Relaxed point defects in MgSnN2 (Pna21)

Each is one defect in a periodic cell, named by the atoms that it adds and removes. Nearby atoms may have rearranged, and its site needn't be the most stable one. Unless it was free, the lattice is the bulk crystal's, which may come from another functional.

Al in place of one Sn atom (AlMg40N80Sn39, charge -1), relaxed in r2SCAN+rVV10:
160
Lattice="0 13.7255 0 5.9008 6.8627 -10.9267 -11.8016 6.8627 -5.4633" pbc="T T T"
N -5.436 14.567 -14.451
N -2.452 12.85 -14.308
N -2.479 16.322 -14.311
N -5.403 18.034 -14.308
N -2.448 19.725 -14.306
N -5.435 21.432 -14.31
N -2.479 23.176 -14.312
N -5.407 24.884 -14.305
Sn -3.452 11.157 -13.663
Sn -6.37 12.909 -13.72
Sn -0.499 12.859 -13.663
Mg -3.484 14.585 -13.736
Mg -6.37 16.266 -13.73
Mg -0.493 16.305 -13.682
Sn -3.445 18.021 -13.665
Sn -6.397 19.723 -13.657
Sn -0.491 19.728 -13.653
Mg -3.441 21.445 -13.67
Mg -6.394 23.17 -13.671
Mg -0.488 23.164 -13.672
N -0.497 9.42 -11.576
N -3.42 11.132 -11.581
N 2.509 11.109 -11.571
N -6.367 12.89 -11.617
N -0.458 12.876 -11.583
N -3.45 14.597 -11.61
N 2.461 14.595 -11.577
N -6.396 16.283 -11.603
N -0.491 16.291 -11.581
N -3.417 18.004 -11.583
N 2.501 18.012 -11.573
N -6.377 19.747 -11.577
N -0.466 19.75 -11.576
N -3.452 21.459 -11.572
N 2.456 21.458 -11.572
N -6.41 23.145 -11.571
Mg -5.421 11.155 -10.959
Mg -8.354 12.868 -10.96
Mg -2.461 12.873 -10.96
Mg -5.414 18.009 -10.952
Sn -2.454 9.431 -10.926
Sn 3.523 9.398 -10.927
Mg 0.509 11.138 -10.946
Mg 3.445 12.859 -10.94
Sn -5.406 14.584 -10.946
Sn 0.499 14.589 -10.935
Sn -8.351 16.296 -10.94
Sn -2.458 16.29 -10.946
Sn 3.454 16.298 -10.925
Mg 0.502 18.018 -10.941
Mg -8.373 19.738 -10.935
Mg -2.458 19.735 -10.94
Mg 3.495 19.757 -10.938
Sn -5.412 21.451 -10.922
Sn 0.509 21.453 -10.921
Sn -8.37 23.147 -10.916
N -5.411 11.163 -8.853
N 0.495 11.162 -8.851
N -8.355 12.853 -8.857
N -2.458 12.853 -8.859
N -5.431 14.568 -8.861
N 0.466 14.567 -8.861
N -8.382 16.317 -8.859
N -2.486 16.313 -8.865
N 3.444 5.988 -8.841
N 0.464 7.705 -8.842
N -8.397 9.441 -8.839
N 3.415 9.448 -8.844
N -2.486 9.453 -8.846
N 3.446 12.853 -8.845
N 3.416 16.311 -8.849
N -5.41 18.033 -8.849
N 0.499 18.028 -8.846
N -8.369 19.731 -8.835
N -2.455 19.716 -8.842
N -5.438 21.431 -8.844
Mg -3.445 7.717 -8.206
Mg 2.463 7.715 -8.212
Mg -6.406 9.438 -8.201
Mg -0.491 9.441 -8.206
Sn 2.455 11.15 -8.2
Sn -9.349 11.156 -8.187
Sn -3.454 11.16 -8.196
Sn -6.398 12.867 -8.201
Sn -0.496 12.862 -8.206
Mg -9.34 14.581 -8.214
Mg -3.439 14.58 -8.212
Mg 2.458 14.578 -8.215
Mg -6.392 16.302 -8.215
Mg -0.492 16.302 -8.221
Sn -9.353 18.02 -8.194
Sn -3.45 18.015 -8.199
Sn 2.462 18.021 -8.192
Sn -6.41 19.728 -8.188
Sn -0.495 19.722 -8.192
Mg -9.385 21.447 -8.144
N 2.476 4.268 -6.112
N -0.473 6.02 -6.113
N -9.501 7.738 -6.056
N -3.461 7.735 -6.11
N 2.447 7.734 -6.114
N -6.436 9.418 -6.104
N -0.503 9.426 -6.108
N -9.316 11.143 -6.115
N -3.431 11.139 -6.115
N 2.474 11.137 -6.118
N -6.369 12.887 -6.123
N -0.476 12.88 -6.135
N -9.347 14.595 -6.115
N -3.442 14.597 -6.113
N 2.445 14.594 -6.126
N -6.396 16.284 -6.117
N -0.501 16.285 -6.13
N -9.318 17.993 -6.118
N -3.424 17.996 -6.12
N -6.398 19.749 -6.109
Mg 0.484 4.279 -5.47
Mg -2.469 6.008 -5.474
Sn -5.427 7.73 -5.463
Sn 0.492 7.726 -5.459
Sn -8.427 9.384 -5.471
Sn -2.464 9.433 -5.46
Mg -11.315 11.094 -5.484
Mg -5.433 11.141 -5.475
Mg 0.482 11.16 -5.462
Mg -8.362 12.866 -5.476
Mg -2.453 12.869 -5.462
Sn -11.306 14.587 -5.462
Sn -5.402 14.589 -5.464
Sn 0.487 14.582 -5.467
Sn -8.355 16.296 -5.464
Sn -2.449 16.297 -5.454
Mg -5.421 18.017 -5.475
Mg -11.315 18.067 -5.478
Mg -8.429 19.771 -5.483
Al -11.317 7.723 -5.443
N -5.395 4.299 -3.378
N 0.49 4.293 -3.372
N -2.453 5.989 -3.378
N -5.432 7.703 -3.384
N 0.465 7.708 -3.381
N -2.483 9.455 -3.383
N -5.394 11.171 -3.377
N 0.488 11.189 -3.365
N -2.43 12.86 -3.366
N -5.424 14.568 -3.386
N 0.464 14.573 -3.41
N -2.465 16.312 -3.378
Mg -0.467 2.55 -2.679
Sn -3.437 4.285 -2.718
Sn -0.494 5.997 -2.724
Mg -3.44 7.718 -2.747
Mg -0.488 9.454 -2.742
Sn -3.432 11.17 -2.724
Mg -3.43 14.579 -2.735
Sn -0.475 12.903 -2.644
N -0.422 2.442 -0.59
N -0.461 6.009 -0.647
N -0.488 9.435 -0.644
N -0.398 12.999 -0.59

Al in place of one Sn atom (AlMg40N80Sn39, charge +1), loosely relaxed in r2SCAN+rVV10:
160
Lattice="0 13.7255 0 5.9008 6.8627 -10.9267 -11.8016 6.8627 -5.4633" pbc="T T T"
N -5.371 14.572 -14.375
N -2.432 12.854 -14.298
N -2.463 16.317 -14.297
N -5.411 18.012 -14.328
N -2.473 19.712 -14.32
N -5.446 21.43 -14.315
N -2.503 23.181 -14.317
N -5.415 24.919 -14.33
Sn -3.442 11.171 -13.655
Sn -6.387 12.921 -13.688
Sn -0.475 12.857 -13.655
Mg -3.417 14.58 -13.662
Mg -6.369 16.264 -13.684
Mg -0.472 16.305 -13.667
Sn -0.512 19.725 -13.662
Mg -3.448 21.441 -13.67
Mg -6.399 23.176 -13.664
Mg -0.507 23.163 -13.673
Sn -3.438 18.009 -13.649
Sn -6.407 19.723 -13.648
N -0.54 9.431 -11.581
N -3.441 11.15 -11.586
N 2.558 11.063 -11.589
N -6.371 12.898 -11.61
N -0.442 12.863 -11.577
N -3.433 14.596 -11.57
N 2.467 14.589 -11.571
N -6.402 16.279 -11.588
N -0.48 16.287 -11.571
N -3.437 17.988 -11.58
N 2.525 18.036 -11.591
N -6.371 19.739 -11.581
N -0.522 19.72 -11.587
N 2.287 21.432 -11.601
N -3.459 21.461 -11.576
N -6.398 23.153 -11.577
Mg 0.516 11.118 -10.954
Sn 3.393 9.284 -10.932
Sn -2.487 9.445 -10.92
Mg -5.428 11.163 -10.947
Mg 3.443 12.843 -10.943
Mg -8.358 12.873 -10.947
Mg -2.448 12.865 -10.944
Sn -5.395 14.588 -10.93
Sn 0.5 14.581 -10.926
Sn -8.356 16.292 -10.927
Sn -2.445 16.296 -10.924
Sn 3.43 16.304 -10.924
Mg -5.422 18.003 -10.936
Mg 0.5 18.025 -10.95
Mg -8.364 19.74 -10.938
Mg -2.494 19.723 -10.932
Mg 3.354 19.824 -10.931
Sn 0.382 21.439 -10.905
Sn -5.413 21.452 -10.923
Sn -8.353 23.149 -10.924
N 3.45 6.001 -8.856
N 3.437 9.419 -8.863
N 0.511 11.144 -8.862
N -5.413 11.166 -8.854
N -2.453 12.846 -8.852
N 3.449 12.831 -8.855
N -5.442 14.571 -8.856
N -2.483 16.317 -8.852
N 3.42 16.323 -8.856
N 0.51 18.037 -8.855
N 0.44 7.7 -8.827
N -8.383 9.444 -8.842
N -2.492 9.457 -8.843
N -8.367 12.855 -8.849
N 0.471 14.559 -8.85
N -8.406 16.331 -8.846
N -5.414 18.029 -8.846
N -8.356 19.741 -8.835
N -2.46 19.712 -8.836
N -5.433 21.432 -8.848
Mg -3.442 7.717 -8.206
Mg 2.437 7.707 -8.195
Mg -6.39 9.439 -8.206
Mg -0.501 9.445 -8.191
Sn -9.343 11.148 -8.205
Sn 2.461 11.135 -8.199
Sn -3.458 11.16 -8.193
Sn -0.491 12.842 -8.216
Sn -6.401 12.864 -8.204
Mg -9.348 14.584 -8.213
Mg -3.441 14.577 -8.227
Mg 2.474 14.574 -8.24
Mg -6.4 16.306 -8.218
Mg -0.486 16.309 -8.231
Sn -9.347 18.05 -8.195
Sn -3.456 18.015 -8.194
Sn 2.46 18.025 -8.185
Sn -6.394 19.73 -8.189
Sn -0.506 19.71 -8.172
Mg -9.36 21.454 -8.161
N 2.485 14.597 -6.161
N 2.478 4.272 -6.103
N -0.468 6.015 -6.09
N -3.444 7.733 -6.11
N 2.446 7.734 -6.106
N -6.404 9.418 -6.11
N -0.494 9.441 -6.087
N -9.298 11.122 -6.125
N -3.427 11.136 -6.116
N 2.476 11.134 -6.113
N -6.369 12.882 -6.131
N -0.47 12.88 -6.141
N -9.355 14.6 -6.114
N -3.458 14.594 -6.135
N -6.402 16.291 -6.124
N -0.497 16.299 -6.141
N -9.313 18.017 -6.116
N -3.421 17.994 -6.116
N -6.369 19.748 -6.112
N -9.421 7.737 -6.045
Sn 0.519 14.593 -5.558
Mg 0.484 4.275 -5.454
Mg -2.469 6.004 -5.475
Sn -5.399 7.725 -5.459
Sn 0.489 7.732 -5.459
Sn -2.462 9.434 -5.462
Mg -5.418 11.149 -5.478
Mg -8.342 12.875 -5.486
Mg -2.465 12.875 -5.504
Sn -11.309 14.594 -5.459
Sn -5.41 14.586 -5.478
Sn -8.344 16.294 -5.461
Sn -2.454 16.281 -5.491
Mg -5.411 18.012 -5.476
Mg -8.357 19.759 -5.465
Sn -8.357 9.401 -5.447
Mg 0.482 11.172 -5.444
Mg -11.172 11.337 -5.417
Mg -11.208 17.851 -5.42
Al -11.091 7.721 -5.28
N 0.529 14.589 -3.509
N -5.393 4.288 -3.375
N -2.461 5.984 -3.375
N -5.427 7.704 -3.383
N 0.457 7.712 -3.376
N -2.49 9.46 -3.383
N -5.398 11.173 -3.379
N -2.469 12.883 -3.407
N -5.471 14.569 -3.408
N -2.487 16.286 -3.411
N 0.467 4.258 -3.318
N 0.457 11.243 -3.29
Mg -0.499 2.473 -2.806
Sn -0.518 13.01 -2.773
Mg -3.496 14.581 -2.758
Sn -3.429 4.264 -2.747
Sn -0.504 5.999 -2.745
Mg -3.439 7.719 -2.744
Mg -0.507 9.46 -2.749
Sn -3.436 11.177 -2.746
N -0.676 1.67 -0.812
N -0.695 13.742 -0.754
N -0.47 6.021 -0.663
N -0.507 9.431 -0.654
